Relaxed structures: ZnGeSb2

One point defect at a time was put into ZnGeSb2: Zn vacancy; Sb vacancy. The perfect cell has 32 atoms. Its lattice was held, and the atoms relaxed.

ZnGeSb2 (I-42d), relaxed in LDA (CP2K):
{"group": "I-42d", "cell": {"a": 6.037, "c": 11.995}, "sites": [["Ge", "4b", 0, 0, 0.5], ["Sb", "8d", 0.2447, 0.75, 0.125], ["Zn", "4a", 0, 0, 0]]}

A neutral Zn vacancy in ZnGeSb2 (I-42d), 32-atom cell, relaxed in r2SCAN (our DFT code):
{"group": "I-4", "cell": {"a": 8.655, "c": 24.32}, "sites": [["Ge", "4e", 0, 0, 0.2512], ["Ge", "4f", 0, 0.5, 0.0022], ["Ge", "8g", 0.2427, 0.2521, 0.6272], ["Sb", "8g", 0.0008, 0.2725, 0.6962], ["Sb", "8g", 0.0019, 0.7497, 0.1873], ["Sb", "8g", 0.0024, 0.2495, 0.9373], ["Sb", "8g", 0.0036, 0.2441, 0.435], ["Zn", "2a", 0, 0, 0], ["Zn", "2b", 0, 0, 0.5], ["Zn", "2c", 0, 0.5, 0.25], ["Zn", "8g", 0.2402, 0.7462, 0.6286]]}

A neutral Zn vacancy in ZnGeSb2 (I-42d), 32-atom cell, relaxed in PBEsol (our DFT code):
{"group": "I-4", "cell": {"a": 8.613, "c": 24.221}, "sites": [["Ge", "4e", 0, 0, 0.2515], ["Ge", "4f", 0, 0.5, 0.0031], ["Ge", "8g", 0.2414, 0.2529, 0.6277], ["Sb", "8g", 0.0009, 0.2797, 0.6986], ["Sb", "8g", 0.0034, 0.7494, 0.1871], ["Sb", "8g", 0.0037, 0.2493, 0.9373], ["Sb", "8g", 0.0047, 0.2422, 0.4343], ["Zn", "2a", 0, 0, 0], ["Zn", "2b", 0, 0, 0.5], ["Zn", "2c", 0, 0.5, 0.25], ["Zn", "8g", 0.2371, 0.7454, 0.6294]]}

A neutral Zn vacancy in ZnGeSb2 (I-42d), 32-atom cell, relaxed in LDA (CP2K):
{"group": "I-4", "cell": {"a": 8.538, "c": 23.99}, "sites": [["Ge", "4e", 0, 0, 0.2515], ["Ge", "4f", 0, 0.5, 0.0028], ["Ge", "8g", 0.2418, 0.2527, 0.6277], ["Sb", "8g", 0.0004, 0.2785, 0.6979], ["Sb", "8g", 0.0033, 0.7494, 0.1872], ["Sb", "8g", 0.0033, 0.2491, 0.9373], ["Sb", "8g", 0.0043, 0.2425, 0.4345], ["Zn", "2a", 0, 0, 0], ["Zn", "2b", 0, 0, 0.5], ["Zn", "2c", 0, 0.5, 0.25], ["Zn", "8g", 0.2381, 0.7457, 0.629]]}

A neutral Sb vacancy in ZnGeSb2 (I-42d), 32-atom cell, relaxed in r2SCAN (our DFT code):
{"group": "C2", "cell": {"a": 12.24, "b": 12.24, "c": 13.613, "beta": 116.72}, "sites": [["Ge", "4c", 0.1553, 0.0406, 0.1056], ["Ge", "4c", 0.1831, 0.3205, 0.6259], ["Ge", "4c", 0.187, 0.5643, 0.1206], ["Ge", "4c", 0.1888, 0.8148, 0.6269], ["Sb", "2a", 0, 0.4338, 0], ["Sb", "2b", 0, 0.189, 0.5], ["Sb", "2b", 0, 0.6886, 0.5], ["Sb", "4c", 0.1208, 0.9442, 0.7484], ["Sb", "4c", 0.1267, 0.1866, 0.2424], ["Sb", "4c", 0.1268, 0.4479, 0.754], ["Sb", "4c", 0.1303, 0.6895, 0.2506], ["Sb", "4c", 0.2382, 0.1832, 0.0006], ["Sb", "4c", 0.2486, 0.9423, 0.4992], ["Zn", "4c", 0.0614, 0.3156, 0.8687], ["Zn", "4c", 0.064, 0.5664, 0.3749], ["Zn", "4c", 0.0664, 0.0726, 0.3733], ["Zn", "4c", 0.0763, 0.7887, 0.8559]]}

A neutral Sb vacancy in ZnGeSb2 (I-42d), 32-atom cell, relaxed in PBEsol (our DFT code):
{"group": "C2", "cell": {"a": 12.181, "b": 12.181, "c": 13.556, "beta": 116.7}, "sites": [["Ge", "4c", 0.1476, 0.0386, 0.1015], ["Ge", "4c", 0.1829, 0.3211, 0.6265], ["Ge", "4c", 0.1872, 0.5639, 0.1201], ["Ge", "4c", 0.189, 0.8145, 0.6273], ["Sb", "2a", 0, 0.4319, 0], ["Sb", "2b", 0, 0.1886, 0.5], ["Sb", "2b", 0, 0.6875, 0.5], ["Sb", "4c", 0.1194, 0.9447, 0.7478], ["Sb", "4c", 0.125, 0.1869, 0.2409], ["Sb", "4c", 0.13, 0.4506, 0.7563], ["Sb", "4c", 0.1303, 0.6892, 0.2507], ["Sb", "4c", 0.2362, 0.1827, 0.0013], ["Sb", "4c", 0.2492, 0.943, 0.4996], ["Zn", "4c", 0.0627, 0.3166, 0.868], ["Zn", "4c", 0.063, 0.5661, 0.3739], ["Zn", "4c", 0.0674, 0.0731, 0.3738], ["Zn", "4c", 0.0773, 0.7875, 0.8551]]}

A neutral Sb vacancy in ZnGeSb2 (I-42d), 32-atom cell, relaxed in LDA (CP2K):
{"group": "C2", "cell": {"a": 12.074, "b": 12.074, "c": 13.429, "beta": 116.72}, "sites": [["Ge", "4c", 0.1489, 0.0383, 0.1015], ["Ge", "4c", 0.1829, 0.321, 0.6262], ["Ge", "4c", 0.1872, 0.5642, 0.1204], ["Ge", "4c", 0.1892, 0.8141, 0.6277], ["Sb", "2a", 0, 0.4323, 0], ["Sb", "2b", 0, 0.1885, 0.5], ["Sb", "2b", 0, 0.6876, 0.5], ["Sb", "4c", 0.1197, 0.9446, 0.7481], ["Sb", "4c", 0.1249, 0.1861, 0.241], ["Sb", "4c", 0.1293, 0.4498, 0.7558], ["Sb", "4c", 0.1299, 0.6898, 0.2503], ["Sb", "4c", 0.2369, 0.1829, 0.001], ["Sb", "4c", 0.2495, 0.9428, 0.5002], ["Zn", "4c", 0.0624, 0.3162, 0.8682], ["Zn", "4c", 0.0628, 0.5665, 0.3736], ["Zn", "4c", 0.0673, 0.0725, 0.374], ["Zn", "4c", 0.0765, 0.7896, 0.8571]]}
